Relaxed point defects in TaNi6Al (P63/mmc)

Each is one defect in a periodic cell, named by the atoms that it adds and removes. Nearby atoms may have rearranged, and its site needn't be the most stable one. Unless it was free, the lattice is the bulk crystal's, which may come from another functional.

One interstitial Ge atom (Al8GeNi48Ta8), relaxed in r2SCAN with the lattice free:
65
Lattice="5.123 0.0143 8.3179 5.1193 -0.0014 -8.3156 -5.1099 8.8602 0.0073" pbc="T T T"
Ni 3.841 2.208 -8.288
Ta 2.541 4.442 -8.263
Ni 2.547 2.884 -6.254
Ni 1.21 5.186 -6.25
Ni 3.768 0.756 -6.225
Ni -0.015 7.302 -6.218
Ni 1.437 2.161 -4.193
Ni 3.794 2.199 -4.162
Ta 2.572 4.435 -4.183
Ni 0.035 4.6 -4.18
Ni 1.248 6.614 -4.162
Ni 6.119 2.325 -4.074
Ni 2.522 8.562 -4.109
Ta -0.041 8.834 -4.141
Al 2.577 1.462 -2.081
Ni 5.105 1.531 -2.061
Ni 1.189 3.636 -2.127
Ni 3.908 3.653 -2.11
Ni 6.365 3.687 -2.053
Al 5.12 5.906 -2.068
Ni 2.57 5.996 -2.126
Ni -1.343 8.076 -2.089
Ni 1.34 8.09 -2.08
Ni 3.815 8.099 -2.071
Al 7.693 1.495 -2.029
Al 0.01 5.932 -2.046
Ta 2.564 4.479 -0.132
Ni -2.589 8.847 -0.057
Ta 0.046 8.834 -0.084
Ni 1.276 2.209 -0.026
Ni 3.828 2.209 -0.011
Ni 6.388 2.22 0.01
Ni 0.035 4.435 0.04
Ni 5.105 4.421 0.007
Ni -1.277 6.648 0.003
Ni 3.839 6.65 0
Ni 6.386 6.641 -0.008
Ni 1.299 6.653 -0.001
Ta 5.115 8.83 0.044
Ni 2.575 8.866 0.005
Ni 3.848 0.546 1.867
Ni 2.424 3.089 1.868
Al -2.589 7.307 2.042
Ni 1.284 0.743 2.056
Ni 6.43 0.761 2.068
Al -0.065 2.968 2.07
Al 5.117 2.961 2.089
Ni -1.219 5.203 2.078
Ni 1.238 5.229 2.087
Ni 3.868 5.198 2.071
Ni 0.023 7.309 2.079
Al 2.559 7.388 2.081
Ge 2.916 1.697 3.472
Ni -1.235 6.615 4.148
Ta 5.13 0.017 4.165
Ta 2.578 4.448 4.182
Ni -0.006 4.484 4.158
Ni 1.282 6.65 4.16
Ni 3.817 6.662 4.164
Ni 2.558 8.841 4.16
Ni 4.427 2.57 4.618
Ni 2.55 5.98 6.241
Ni 1.323 8.077 6.224
Ni 5.189 1.441 6.379
Ni 3.861 3.79 6.404
